Relaxed crystal structures

Ag3Ga2P3 (P1), relaxed in r2SCAN+rVV10:
{"group": "P1", "cell": {"a": 5.545, "b": 5.42, "c": 50.687, "alpha": 88.3, "beta": 88.84, "gamma": 90.03}, "sites": [["P", "1a", 0.01, 0.99, 0.998], ["Ag", "1a", 0.3148, 0.6544, 0.9889], ["Ag", "1a", 0.7075, 0.3382, 0.9879], ["P", "1a", 0.2279, 0.2644, 0.0195], ["P", "1a", 0.7705, 0.7133, 0.0191], ["P", "1a", 0.9927, 0.4812, 0.0466], ["Ag", "1a", 0.4957, 0.9813, 0.0433], ["P", "1a", 0.2279, 0.7119, 0.0701], ["P", "1a", 0.7498, 0.2379, 0.0702], ["Ga", "1a", 0.9844, 0.9676, 0.0966], ["Ga", "1a", 0.4836, 0.4675, 0.0969], ["P", "1a", 0.2354, 0.2028, 0.1234], ["P", "1a", 0.723, 0.7174, 0.1233], ["Ga", "1a", 0.9744, 0.4531, 0.1491], ["Ga", "1a", 0.4743, 0.9525, 0.1509], ["P", "1a", 0.2171, 0.6927, 0.1766], ["P", "1a", 0.7217, 0.1981, 0.1766], ["Ga", "1a", 0.9646, 0.938, 0.2032], ["Ga", "1a", 0.4645, 0.438, 0.2033], ["P", "1a", 0.2103, 0.1798, 0.2299], ["P", "1a", 0.709, 0.6814, 0.2299], ["Ga", "1a", 0.9547, 0.4232, 0.2564], ["Ga", "1a", 0.4547, 0.9232, 0.2566], ["P", "1a", 0.1995, 0.6655, 0.2832], ["P", "1a", 0.7001, 0.1661, 0.2832], ["Ga", "1a", 0.9449, 0.9084, 0.3098], ["Ga", "1a", 0.4449, 0.4084, 0.3098], ["P", "1a", 0.1901, 0.151, 0.3364], ["P", "1a", 0.6898, 0.651, 0.3364], ["Ga", "1a", 0.9351, 0.3936, 0.3631], ["Ga", "1a", 0.4351, 0.8936, 0.3631], ["P", "1a", 0.1799, 0.6365, 0.3897], ["P", "1a", 0.6804, 0.136, 0.3897], ["Ga", "1a", 0.9252, 0.8788, 0.4164], ["Ga", "1a", 0.4252, 0.3788, 0.4162], ["P", "1a", 0.171, 0.1222, 0.443], ["P", "1a", 0.6697, 0.6206, 0.443], ["Ga", "1a", 0.9153, 0.364, 0.4696], ["Ga", "1a", 0.4155, 0.864, 0.4696], ["P", "1a", 0.1582, 0.6093, 0.4963], ["P", "1a", 0.6628, 0.1039, 0.4963], ["Ga", "1a", 0.9055, 0.8491, 0.5238], ["Ga", "1a", 0.4056, 0.3494, 0.522], ["P", "1a", 0.1569, 0.0991, 0.5496], ["P", "1a", 0.6444, 0.5845, 0.5495], ["Ga", "1a", 0.8954, 0.3346, 0.5763], ["Ga", "1a", 0.3963, 0.8343, 0.576], ["P", "1a", 0.1299, 0.5903, 0.6027], ["P", "1a", 0.652, 0.0639, 0.6028], ["P", "1a", 0.8867, 0.8201, 0.6263], ["Ag", "1a", 0.3828, 0.3166, 0.6295], ["P", "1a", 0.1072, 0.0383, 0.654], ["P", "1a", 0.6495, 0.5896, 0.6532], ["P", "1a", 0.8661, 0.3038, 0.6748], ["Ag", "1a", 0.5574, 0.9674, 0.6835], ["Ag", "1a", 1.1658, 0.6485, 0.6855], ["Ag", "1a", -0.0036, 0.2985, 0.7242], ["Ag", "1a", 0.318, -0.1396, 0.7313], ["Ag", "1a", -0.1811, 0.8035, 0.7288], ["Ag", "1a", 0.4951, 0.369, 0.7213], ["Ag", "1a", 0.0689, 0.5673, 0.7712], ["Ag", "1a", 0.5843, 0.09, 0.7703], ["Ag", "1a", 0.0774, 1.0702, 0.7733], ["Ag", "1a", 0.5685, 0.5839, 0.7722], ["Ag", "1a", -0.186, -0.1831, 0.8152], ["Ag", "1a", 0.3166, -0.1833, 0.8146], ["Ag", "1a", -0.185, 0.3174, 0.8149], ["Ag", "1a", 0.3172, 0.3174, 0.8148], ["Ag", "1a", 0.0574, 0.0576, 0.8577], ["Ag", "1a", 0.555, 0.0574, 0.8581], ["Ag", "1a", 0.0585, 0.5574, 0.8578], ["Ag", "1a", 0.5567, 0.5572, 0.8582], ["Ag", "1a", -0.2017, -0.2067, 0.8998], ["Ag", "1a", 0.2917, -0.1912, 0.9022], ["Ag", "1a", -0.199, 0.2888, 0.9014], ["Ag", "1a", 0.3009, 0.3035, 0.9008], ["Ag", "1a", 0.367, 0.0635, 0.9514], ["Ag", "1a", 0.8639, 0.0036, 0.9491], ["Ag", "1a", 0.0507, 0.5112, 0.9439], ["Ag", "1a", 0.5521, 0.5591, 0.9414]]}

Ag3Ga2P3 (C2/m), relaxed in r2SCAN+rVV10:
{"group": "C2/m", "cell": {"a": 51.871, "b": 3.851, "c": 6.177, "beta": 93.46}, "sites": [["Ag", "4i", 0.1782, 0, 0.3578], ["Ag", "4i", 0.1794, 0, 0.8316], ["Ag", "4i", 0.2347, 0, 0.3687], ["Ag", "4i", 0.2357, 0, 0.8647], ["Ag", "4i", 0.2916, 0, 0.8969], ["Ag", "4i", 0.2915, 0, 0.3962], ["Ga", "4i", 0.043, 0, 0.6911], ["Ga", "4i", 0.0871, 0, 0.2104], ["Ga", "4i", 0.3911, 0, 0.2674], ["Ga", "4i", 0.4762, 0, 0.8196], ["P", "4i", 0.0444, 0, 0.3161], ["P", "4i", 0.0862, 0, 0.8324], ["P", "4i", 0.3497, 0, 0.0989], ["P", "4i", 0.3512, 0, 0.7511], ["P", "4i", 0.3911, 0, 0.6522], ["P", "4i", 0.4782, 0, 0.2009]]}
